Relaxed surfaces of MnSbS2Br (C2/m)

Miller indices refer to the conventional cell with roughly a = 12.6 Å, b = 3.9 Å, c = 9.5 Å, beta = 91.4°. A slab's termination, or an adsorbate's site, needn't be the most stable one. Unless it was free, the lattice is the bulk crystal's, which may come from another functional.

A (001) slab (8 Br, 8 Mn, 16 S and 8 Sb atoms), relaxed in r2SCAN+rVV10+U with the first 18 atoms held:
40
Lattice="6.5975 0 0 -2.2496 7.3688 0 0 0 31.5393" pbc="T T F"
S 1.36 2.428 12.077
S 0.235 6.112 12.077
Mn 0.246 0.073 12.557
Mn -0.879 3.757 12.557
S 4.604 1.402 13.037
S 3.479 5.086 13.037
Sb 2.259 2.7 14.38
Sb 1.135 6.384 14.38
S 1.209 0.366 14.871
S 0.084 4.05 14.871
Br 4.763 1.45 16.668
Br 3.638 5.134 16.668
Mn 0.368 0.109 17.321
Mn -0.756 3.793 17.321
Br 1.447 2.452 17.974
Br 0.322 6.136 17.974
S 5.001 3.536 19.771
S 3.876 7.221 19.771
Br 4.859 1.48 6.889
Br 3.734 5.164 6.889
Mn 0.176 0.051 7.894
Mn -0.949 3.735 7.894
Br 1.339 2.42 8.388
Br 0.215 6.104 8.388
S 4.748 3.461 10.253
S 3.623 7.145 10.253
Sb 3.687 1.122 10.733
Sb 2.562 4.807 10.733
Sb 3.956 1.204 20.259
Sb 2.831 4.888 20.259
S 1.574 2.491 21.578
S 0.45 6.175 21.578
Mn 0.45 0.134 22.122
Mn -0.675 3.818 22.122
S 4.84 1.473 22.565
S 3.715 5.157 22.565
Sb 2.381 2.735 23.878
Sb 1.256 6.419 23.878
S 1.399 0.422 24.452
S 0.274 4.106 24.452

A (101) slab (12 Br, 12 Mn, 24 S and 12 Sb atoms), relaxed in r2SCAN+rVV10+U:
60
Lattice="7.7045 0 0 3.8494 16.0182 0 0 0 24.6449" pbc="T T F"
S 3.852 9.899 7.091
S 7.704 9.899 7.091
S 5.775 13.344 7.171
S 9.627 13.344 7.171
Br 1.917 1.33 7.866
Br 5.769 1.33 7.866
Mn 5.778 11.104 8.266
Mn 9.63 11.104 8.266
Br 1.923 4.778 8.638
Br 5.775 4.778 8.638
Sb 3.848 8.008 8.552
Sb 7.701 8.008 8.552
Sb 3.85 14.273 8.612
Sb 7.702 14.273 8.612
Mn 3.846 2.947 8.712
Mn 7.698 2.947 8.712
S 5.775 8.978 9.928
S 9.627 8.978 9.928
S 3.852 12.153 9.91
S 7.704 12.153 9.91
S 5.775 14.962 10.886
S 9.628 14.962 10.886
S 3.849 2.253 11.111
S 7.702 2.253 11.111
Br 3.849 6.265 11.692
Br 7.702 6.265 11.692
Sb 5.779 12.782 12.024
Sb 9.631 12.782 12.024
Mn 0 0 12.322
Mn 3.852 0 12.322
Mn 1.925 8.009 12.322
Mn 5.777 8.009 12.322
Sb 1.922 3.236 12.621
Sb 5.775 3.236 12.621
Br 3.852 9.753 12.953
Br 7.705 9.753 12.953
S 3.852 13.765 13.533
S 7.704 13.765 13.533
S 1.926 1.056 13.759
S 5.778 1.056 13.759
S 3.85 3.865 14.735
S 7.702 3.865 14.735
S 1.926 7.041 14.717
S 5.779 7.041 14.717
Mn 3.856 13.072 15.932
Mn 7.708 13.072 15.932
Sb 3.852 1.745 16.033
Sb 7.704 1.745 16.033
Br 5.779 11.241 16.007
Br 9.631 11.241 16.007
Sb 3.853 8.01 16.093
Sb 7.705 8.01 16.093
Mn 1.924 4.914 16.379
Mn 5.776 4.914 16.379
Br 5.785 14.689 16.779
Br 9.637 14.689 16.779
S 1.926 2.674 17.474
S 5.779 2.674 17.474
S 3.85 6.119 17.554
S 7.702 6.119 17.554

A (312) slab (12 Br, 12 Mn, 24 S and 12 Sb atoms), relaxed in r2SCAN+rVV10+U:
60
Lattice="8.5559 0 0 3.54 11.1844 0 0 0 27.646" pbc="T T F"
Br 1.269 0.029 6.621
S 6.144 7.533 7.252
Sb 8.602 6.887 7.507
S 2.883 5.69 7.71
S 7.91 4.59 7.91
Mn 11.468 10.854 8.046
Mn 5.375 5.229 8.066
Br 8.968 10.372 8.075
S 4.746 2.874 8.327
Sb 2.382 3.354 8.369
Sb 6.001 8.491 9.577
S 3.507 8.964 9.572
Br 7.856 1.566 9.754
S 8.805 7.167 10.031
Mn 5.245 1.149 10.07
Mn 2.863 6.563 10.131
S 5.409 6.197 10.402
Br 2.715 0.655 10.65
Sb 8.075 4.781 10.613
S 2.042 4.254 10.774
S 9.435 10.505 11.9
Br 5.223 2.952 12.088
Sb 3.401 9.949 12.071
Mn 2.668 2.525 12.626
S 6.147 8.712 12.581
S 2.738 7.646 12.68
Mn 8.731 8.24 12.724
Br 8.68 2.19 13.227
S 8.061 5.891 13.178
Sb 5.578 6.384 13.289
Sb 5.763 0.335 14.357
Br 2.663 4.53 14.418
S 3.281 0.829 14.468
Mn 6.152 9.664 14.922
Mn 8.675 4.195 15.02
S 3.589 10.257 14.963
S 8.736 9.192 15.065
Br 6.12 3.768 15.557
Sb 2.925 7.955 15.574
S 5.447 7.398 15.745
S 9.3 2.468 16.873
Sb 3.267 1.94 17.036
Br 8.629 6.067 16.994
S 5.934 0.523 17.245
Mn 8.48 0.16 17.515
Mn 6.099 5.571 17.576
S 6.077 10.739 17.617
Br 3.487 5.154 17.89
S 11.378 8.942 18.072
Sb 8.883 9.414 18.072
Sb 8.959 3.37 19.278
S 6.594 3.847 19.32
Mn 5.968 1.492 19.58
Mn 3.417 7.052 19.597
Br 5.916 7.533 19.569
S 3.434 2.132 19.737
S 8.46 1.034 19.937
Sb 6.281 11.019 20.14
S 8.741 10.373 20.395
Br 10.068 6.69 21.012

A (100) slab (8 Br, 8 Mn, 16 S and 8 Sb atoms), relaxed in r2SCAN+rVV10+U:
40
Lattice="7.7045 0 0 -0.0024 9.5317 0 0 0 25.8741" pbc="T T F"
Sb 0 7.453 7.446
Sb 3.853 7.453 7.446
S 0.005 0.24 8.005
S 3.857 0.24 8.005
Br 0.001 3.987 8.005
Br 3.853 3.987 8.005
S 1.927 6.98 9.033
S 5.779 6.98 9.033
Mn 1.933 0.001 9.672
Mn 5.785 0.001 9.672
Mn 1.927 4.458 9.772
Mn 5.779 4.458 9.772
S 1.926 2.177 10.814
S 5.778 2.177 10.814
Br 0 5.294 11.457
Br 3.853 5.294 11.457
S -0.001 8.942 11.558
S 3.852 8.942 11.558
Sb 3.851 1.694 12.539
Sb 7.703 1.694 12.539
Sb 1.926 7.668 13.335
Sb 5.778 7.668 13.335
S 1.925 0.42 14.316
S 5.777 0.42 14.316
Br 1.924 4.068 14.417
Br 5.776 4.068 14.417
S -0.001 7.185 15.06
S 3.851 7.185 15.06
Mn 3.849 4.904 16.102
Mn 7.701 4.904 16.102
Mn 3.844 9.361 16.203
Mn 7.696 9.361 16.203
S 3.85 2.382 16.841
S 7.702 2.382 16.841
Br 1.923 5.375 17.869
Br 5.775 5.375 17.869
S 1.919 9.122 17.87
S 5.771 9.122 17.87
Sb 1.924 1.909 18.428
Sb 5.776 1.909 18.428
